Relaxed structures from a DFT study of CH3CH(CH2)NCHCNC(CH2)CH2 adsorbed on Ni(111)

They can include metastable forms and reference structures, such as a clean host or a free molecule. Learned potentials proposed many of the starting structures, and made any amorphous part.

A slab (C8H11N2Ni100, net moment 61.4 μB), relaxed in rev-vdW-DF2 with the first 50 atoms held:
121
Lattice="12.3637 0 0 -6.1818 10.7072 0 0 0 22.5" pbc="T T F"
Ni 0 0 6
Ni 2.473 0 6
Ni 4.946 0 6
Ni 7.418 0 6
Ni 9.891 0 6
Ni -1.236 2.141 6
Ni 1.236 2.141 6
Ni 3.709 2.141 6
Ni 6.182 2.141 6
Ni 8.655 2.141 6
Ni -2.473 4.283 6
Ni 0 4.283 6
Ni 2.473 4.283 6
Ni 4.946 4.283 6
Ni 7.418 4.283 6
Ni -3.709 6.424 6
Ni -1.236 6.424 6
Ni 1.236 6.424 6
Ni 3.709 6.424 6
Ni 6.182 6.424 6
Ni -4.946 8.566 6
Ni -2.473 8.566 6
Ni 0 8.566 6
Ni 2.473 8.566 6
Ni 4.946 8.566 6
Ni 0 1.428 8.019
Ni 2.473 1.428 8.019
Ni 4.946 1.428 8.019
Ni 7.418 1.428 8.019
Ni 9.891 1.428 8.019
Ni -1.236 3.569 8.019
Ni 1.236 3.569 8.019
Ni 3.709 3.569 8.019
Ni 6.182 3.569 8.019
Ni 8.655 3.569 8.019
Ni -2.473 5.71 8.019
Ni 0 5.71 8.019
Ni 2.473 5.71 8.019
Ni 4.946 5.71 8.019
Ni 7.418 5.71 8.019
Ni -3.709 7.852 8.019
Ni -1.236 7.852 8.019
Ni 1.236 7.852 8.019
Ni 3.709 7.852 8.019
Ni 6.182 7.852 8.019
Ni -4.946 9.993 8.019
Ni -2.473 9.993 8.019
Ni 0 9.993 8.019
Ni 2.473 9.993 8.019
Ni 4.946 9.993 8.019
Ni 1.235 0.708 10.024
Ni 3.722 0.706 10.023
Ni 8.647 0.715 10.033
Ni 11.113 0.708 10.043
Ni 2.476 2.842 10.02
Ni -0.003 2.852 10.025
Ni 9.883 2.861 10.019
Ni -1.244 4.999 10.027
Ni 1.232 4.992 10.02
Ni 3.706 4.982 10.016
Ni 8.634 4.995 10.042
Ni -2.482 7.139 10.03
Ni -0.003 7.141 10.023
Ni 2.468 7.13 10.019
Ni 4.933 7.144 10.031
Ni 7.405 7.137 10.033
Ni -3.71 9.277 10.025
Ni -1.225 9.282 10.03
Ni 3.706 9.288 10.033
Ni 6.17 9.275 10.046
Ni 6.204 0.719 10.085
Ni 4.956 2.855 10.058
Ni 7.395 2.871 10.06
Ni 6.173 5.001 10.051
Ni 1.257 9.272 10.065
Ni 0.015 0.043 12.021
Ni 2.475 0.001 12.027
Ni 1.219 2.134 12.029
Ni 3.675 2.103 12.011
Ni -1.235 2.166 12.019
Ni 8.66 2.177 11.986
Ni 2.396 4.232 12.005
Ni -2.466 4.304 12.019
Ni -0.027 4.28 12.028
Ni 3.63 6.329 12.029
Ni -1.251 6.431 12.029
Ni 1.18 6.398 12.009
Ni -3.707 6.459 12.022
Ni -4.922 8.603 12.023
Ni -2.464 8.576 12.029
Ni -0.001 8.55 12.023
Ni -1.232 10.694 12.03
Ni 9.865 0.078 12.101
Ni 4.869 4.245 12.074
Ni 7.45 4.331 12.137
Ni 6.176 6.528 12.062
Ni 2.525 8.482 12.091
Ni 4.982 8.681 12.072
Ni 1.261 10.689 12.107
Ni 6.169 2.137 12.188
C 5.025 6.087 13.507
N 3.854 8.267 13.572
C 2.762 10.499 13.861
C 6.244 4.052 14.039
N 5.065 4.776 13.965
C 3.964 6.941 13.982
H 1.643 10.472 13.997
C 6.102 2.597 14.12
C 7.546 4.67 14.11
H 9.257 0.72 14.372
H 7.578 5.722 14.407
H 5.129 2.266 14.505
H 8.344 4.062 14.548
H 6.95 2.082 14.589
C 3.372 9.267 14.567
H 3.33 6.607 14.818
H 5.31 10.182 14.894
H 2.591 8.765 15.173
C 4.537 9.657 15.478
H 4.991 8.767 15.937
H 4.181 10.322 16.279

A slab (C8H11N2Ni100, net moment 62 μB), relaxed in rev-vdW-DF2 with the first 50 atoms held:
121
Lattice="12.3637 0 0 -6.1818 10.7072 0 0 0 22.5" pbc="T T F"
Ni 0 0 6
Ni 2.473 0 6
Ni 4.946 0 6
Ni 7.418 0 6
Ni 9.891 0 6
Ni -1.236 2.141 6
Ni 1.236 2.141 6
Ni 3.709 2.141 6
Ni 6.182 2.141 6
Ni 8.655 2.141 6
Ni -2.473 4.283 6
Ni 0 4.283 6
Ni 2.473 4.283 6
Ni 4.946 4.283 6
Ni 7.418 4.283 6
Ni -3.709 6.424 6
Ni -1.236 6.424 6
Ni 1.236 6.424 6
Ni 3.709 6.424 6
Ni 6.182 6.424 6
Ni -4.946 8.566 6
Ni -2.473 8.566 6
Ni 0 8.566 6
Ni 2.473 8.566 6
Ni 4.946 8.566 6
Ni 0 1.428 8.019
Ni 2.473 1.428 8.019
Ni 4.946 1.428 8.019
Ni 7.418 1.428 8.019
Ni 9.891 1.428 8.019
Ni -1.236 3.569 8.019
Ni 1.236 3.569 8.019
Ni 3.709 3.569 8.019
Ni 6.182 3.569 8.019
Ni 8.655 3.569 8.019
Ni -2.473 5.71 8.019
Ni 0 5.71 8.019
Ni 2.473 5.71 8.019
Ni 4.946 5.71 8.019
Ni 7.418 5.71 8.019
Ni -3.709 7.852 8.019
Ni -1.236 7.852 8.019
Ni 1.236 7.852 8.019
Ni 3.709 7.852 8.019
Ni 6.182 7.852 8.019
Ni -4.946 9.993 8.019
Ni -2.473 9.993 8.019
Ni 0 9.993 8.019
Ni 2.473 9.993 8.019
Ni 4.946 9.993 8.019
Ni 1.24 0.722 10.032
Ni 3.711 0.727 10.037
Ni 6.183 0.714 10.017
Ni 8.657 0.729 10.044
Ni 0.004 2.856 10.05
Ni 2.482 2.859 10.045
Ni 4.933 2.868 10.042
Ni 7.42 2.864 10.021
Ni 9.899 2.853 10.037
Ni 8.656 4.998 10.023
Ni -2.474 7.137 10.019
Ni -0.002 7.134 10.021
Ni 2.475 7.133 10.024
Ni 4.946 7.137 10.021
Ni 7.413 7.14 10.023
Ni -3.71 9.285 10.027
Ni -1.238 9.281 10.026
Ni 1.239 9.278 10.025
Ni 3.712 9.286 10.027
Ni 6.182 9.288 10.027
Ni 11.131 0.738 10.064
Ni -1.237 4.986 10.055
Ni 1.227 4.988 10.056
Ni 3.706 4.986 10.061
Ni 6.176 4.988 10.056
Ni 6.19 2.112 11.967
Ni 7.418 4.322 12.049
Ni 9.831 4.309 12.042
Ni 6.18 6.446 12.019
Ni -3.714 6.467 12.011
Ni -1.253 6.47 12.01
Ni 1.226 6.488 12.014
Ni 3.72 6.468 12.012
Ni -2.475 8.568 12.028
Ni -0.003 8.573 12.028
Ni 2.474 8.575 12.029
Ni 4.949 8.57 12.027
Ni 7.415 8.566 12.028
Ni -3.709 10.676 12.019
Ni -1.224 10.674 12.02
Ni 1.235 10.683 12.02
Ni 3.708 10.679 12.027
Ni 6.187 10.679 12.03
Ni 1.254 2.079 12.053
Ni 3.757 2.071 12.122
Ni 8.63 2.11 12.056
Ni 11.123 2.084 12.124
Ni -0.016 4.348 12.129
Ni 2.478 4.358 12.089
Ni 4.985 4.287 12.152
C 1.296 3.25 13.532
N -1.124 3.203 13.697
C 8.78 3.454 13.661
H 8.434 2.371 13.818
C 3.652 3.193 14.035
N 2.44 3.861 14
C 3.733 1.756 14.103
C 0.062 3.714 14.107
C 4.841 4.035 14.11
H 7.967 4.042 14.137
H 2.839 1.222 14.436
H 4.671 1.341 14.486
H 5.726 3.541 14.529
C 10.057 3.608 14.502
H 4.66 5.033 14.526
H -2.191 4.672 14.782
H 0.084 4.422 14.947
H 9.94 1.682 15.494
C 10.008 2.745 15.769
H -1.455 2.892 16.383
H 9.128 3.016 16.371

A slab (C8H11N2Ni100, net moment 62.1 μB), relaxed in rev-vdW-DF2 with the first 50 atoms held:
121
Lattice="12.3637 0 0 -6.1818 10.7072 0 0 0 22.5" pbc="T T F"
Ni 0 0 6
Ni 2.473 0 6
Ni 4.946 0 6
Ni 7.418 0 6
Ni 9.891 0 6
Ni -1.236 2.141 6
Ni 1.236 2.141 6
Ni 3.709 2.141 6
Ni 6.182 2.141 6
Ni 8.655 2.141 6
Ni -2.473 4.283 6
Ni 0 4.283 6
Ni 2.473 4.283 6
Ni 4.946 4.283 6
Ni 7.418 4.283 6
Ni -3.709 6.424 6
Ni -1.236 6.424 6
Ni 1.236 6.424 6
Ni 3.709 6.424 6
Ni 6.182 6.424 6
Ni -4.946 8.566 6
Ni -2.473 8.566 6
Ni 0 8.566 6
Ni 2.473 8.566 6
Ni 4.946 8.566 6
Ni 0 1.428 8.019
Ni 2.473 1.428 8.019
Ni 4.946 1.428 8.019
Ni 7.418 1.428 8.019
Ni 9.891 1.428 8.019
Ni -1.236 3.569 8.019
Ni 1.236 3.569 8.019
Ni 3.709 3.569 8.019
Ni 6.182 3.569 8.019
Ni 8.655 3.569 8.019
Ni -2.473 5.71 8.019
Ni 0 5.71 8.019
Ni 2.473 5.71 8.019
Ni 4.946 5.71 8.019
Ni 7.418 5.71 8.019
Ni -3.709 7.852 8.019
Ni -1.236 7.852 8.019
Ni 1.236 7.852 8.019
Ni 3.709 7.852 8.019
Ni 6.182 7.852 8.019
Ni -4.946 9.993 8.019
Ni -2.473 9.993 8.019
Ni 0 9.993 8.019
Ni 2.473 9.993 8.019
Ni 4.946 9.993 8.019
Ni 1.236 0.713 10.029
Ni 3.709 0.708 10.024
Ni 6.184 0.714 10.025
Ni 8.656 0.716 10.024
Ni 11.129 0.717 10.025
Ni -0.006 2.873 10.046
Ni 2.468 2.855 10.023
Ni 4.948 2.858 10.027
Ni 9.89 2.872 10.049
Ni 1.229 4.989 10.036
Ni 3.705 5.001 10.018
Ni 8.649 4.998 10.046
Ni -2.466 7.131 10.032
Ni -0.005 7.135 10.017
Ni 2.487 7.139 10.024
Ni 7.413 7.129 10.049
Ni -3.708 9.27 10.03
Ni -1.235 9.277 10.023
Ni 1.239 9.276 10.025
Ni 3.717 9.277 10.023
Ni 6.187 9.276 10.028
Ni 7.416 2.876 10.06
Ni -1.239 5.003 10.07
Ni 6.18 4.994 10.054
Ni 4.96 7.13 10.061
Ni 2.468 0 12.029
Ni 4.943 0.001 12.027
Ni 1.233 2.124 12.018
Ni 3.697 2.101 12.013
Ni 6.155 2.108 12.018
Ni 8.639 2.088 12.019
Ni 11.134 2.106 12.012
Ni 2.466 4.255 12.039
Ni 4.851 4.257 12.045
Ni -3.683 6.492 12.048
Ni 1.248 6.454 11.962
Ni -4.948 8.592 12.032
Ni -2.47 8.602 12.018
Ni 0.02 8.598 12.017
Ni 2.48 8.587 12.015
Ni 4.945 8.59 12.022
Ni -6.182 10.706 12.03
Ni 1.232 10.704 12.028
Ni 3.709 10.702 12.027
Ni 9.881 4.216 12.103
Ni 0.04 4.279 12.145
Ni 3.686 6.434 12.065
Ni -1.19 6.495 12.112
Ni 6.185 6.467 12.127
Ni 7.374 4.221 12.159
C 8.769 5.355 13.548
C 3.899 5.138 13.701
N 6.356 5.402 13.731
H 3.546 6.217 13.853
N -2.452 4.757 14.015
C -1.24 5.428 14.027
C -0.05 4.588 14.096
C 7.538 4.89 14.132
C -1.166 6.866 14.088
H 3.093 4.543 14.175
H -2.058 7.399 14.427
H -0.224 3.597 14.533
C 5.178 4.992 14.535
H 0.841 5.087 14.495
H -0.224 7.288 14.455
H 5.301 3.928 14.814
H 7.567 4.187 14.977
H 5.057 6.917 15.529
C 5.129 5.854 15.803
H 4.252 5.581 16.407
H 6.032 5.71 16.416

A slab (C8H11N2Ni100, net moment 61.4 μB), relaxed in rev-vdW-DF2 with the first 50 atoms held:
121
Lattice="12.3637 0 0 -6.1818 10.7072 0 0 0 22.5" pbc="T T F"
Ni 0 0 6
Ni 2.473 0 6
Ni 4.946 0 6
Ni 7.418 0 6
Ni 9.891 0 6
Ni -1.236 2.141 6
Ni 1.236 2.141 6
Ni 3.709 2.141 6
Ni 6.182 2.141 6
Ni 8.655 2.141 6
Ni -2.473 4.283 6
Ni 0 4.283 6
Ni 2.473 4.283 6
Ni 4.946 4.283 6
Ni 7.418 4.283 6
Ni -3.709 6.424 6
Ni -1.236 6.424 6
Ni 1.236 6.424 6
Ni 3.709 6.424 6
Ni 6.182 6.424 6
Ni -4.946 8.566 6
Ni -2.473 8.566 6
Ni 0 8.566 6
Ni 2.473 8.566 6
Ni 4.946 8.566 6
Ni 0 1.428 8.019
Ni 2.473 1.428 8.019
Ni 4.946 1.428 8.019
Ni 7.418 1.428 8.019
Ni 9.891 1.428 8.019
Ni -1.236 3.569 8.019
Ni 1.236 3.569 8.019
Ni 3.709 3.569 8.019
Ni 6.182 3.569 8.019
Ni 8.655 3.569 8.019
Ni -2.473 5.71 8.019
Ni 0 5.71 8.019
Ni 2.473 5.71 8.019
Ni 4.946 5.71 8.019
Ni 7.418 5.71 8.019
Ni -3.709 7.852 8.019
Ni -1.236 7.852 8.019
Ni 1.236 7.852 8.019
Ni 3.709 7.852 8.019
Ni 6.182 7.852 8.019
Ni -4.946 9.993 8.019
Ni -2.473 9.993 8.019
Ni 0 9.993 8.019
Ni 2.473 9.993 8.019
Ni 4.946 9.993 8.019
Ni 1.231 0.712 10.033
Ni 3.699 0.707 10.026
Ni 6.172 0.7 10.024
Ni 8.65 0.707 10.019
Ni 11.122 0.715 10.028
Ni 4.944 2.849 10.024
Ni 7.418 2.844 10.019
Ni 0.002 2.865 10.033
Ni 2.474 2.863 10.031
Ni 9.892 2.856 10.025
Ni -1.234 5.016 10.049
Ni 3.718 5.013 10.049
Ni 6.186 4.992 10.024
Ni 8.659 5.006 10.039
Ni 4.957 7.146 10.017
Ni 7.427 7.144 10.016
Ni -3.72 9.27 10.045
Ni -1.255 9.265 10.035
Ni 1.233 9.271 10.02
Ni 3.69 9.276 10.041
Ni 6.16 9.284 10.036
Ni 1.243 5.018 10.055
Ni -2.468 7.143 10.072
Ni -0.001 7.125 10.064
Ni 2.488 7.138 10.058
Ni -0.017 0.037 12.027
Ni 2.452 0.02 12.024
Ni 4.94 0.018 12.017
Ni 7.41 0.013 12.015
Ni 9.87 0.032 12.019
Ni -1.23 2.146 12.032
Ni 3.702 2.135 12.028
Ni 6.178 2.117 12.027
Ni 8.657 2.123 12.026
Ni 1.24 2.158 12.032
Ni 4.954 4.223 12.017
Ni 7.432 4.194 12.008
Ni 9.913 4.239 12.01
Ni 0.018 4.287 12.029
Ni 2.497 4.278 12.029
Ni 6.248 6.311 12.033
Ni -0.018 8.597 11.981
Ni 1.294 6.428 12.112
Ni 3.831 6.421 12.104
Ni 8.665 6.351 12.079
Ni -2.489 8.615 12.138
Ni 2.411 8.579 12.1
Ni 4.895 8.643 12.057
Ni 7.346 8.609 12.057
Ni -1.222 6.413 12.186
C 7.115 7.414 13.516
N 4.641 7.492 13.577
C 2.17 7.687 13.873
H 1.649 6.694 14.002
N 8.274 6.789 13.961
C 5.845 6.917 13.985
C -2.87 7.447 14.036
C -1.682 6.591 14.114
C -2.747 8.882 14.11
H 1.511 8.41 14.384
H -3.639 9.442 14.403
H -1.887 5.585 14.501
H -1.819 9.265 14.548
H -0.811 7.065 14.583
C 3.544 7.615 14.574
H 5.814 6.201 14.82
H 3.727 9.76 14.838
H 3.586 6.707 15.211
C 3.799 8.845 15.448
H 4.801 8.805 15.899
H 3.052 8.894 16.254
